Relaxed point defects in SiAl2Ni3 (Cmcm)

Each is one defect in a periodic cell, named by the atoms that it adds and removes. Nearby atoms may have rearranged, and its site needn't be the most stable one. Unless it was free, the lattice is the bulk crystal's, which may come from another functional.

One interstitial H atom (Al8HNi12Si4), relaxed in r2SCAN with the lattice free:
25
Lattice="-1.9949 6.058 0 -3.9986 -0.0029 -5.6935 -3.9986 -0.0029 5.6935" pbc="T T T"
Si -4.001 1.9 -4.277
Al -6.017 4.064 -4.277
Ni -5.968 2.073 -2.917
Ni -5.981 6.026 -2.829
Ni -4.003 4.014 -2.684
Al -5.998 0.032 -1.452
Al -1.999 0.035 -1.408
Al -4.001 1.978 -1.401
Si -5.998 4.041 -1.423
Ni -8.001 4.012 -0.177
Ni -4.009 0.004 0.014
Ni -6.033 2.093 0.042
Ni -3.995 3.984 -0.034
Ni -1.969 2.076 0.056
Al -6.002 0.041 1.416
Si -3.999 2.009 1.416
H -7.997 4.136 1.416
Al -5.975 4.07 1.416
Al -3.989 6.046 1.416
Ni -4.009 0.004 2.818
Ni -6.033 2.093 2.791
Ni -3.995 3.984 2.867
Al -4.001 1.978 4.233
Si -5.998 4.041 4.256
Ni -5.981 6.026 5.662
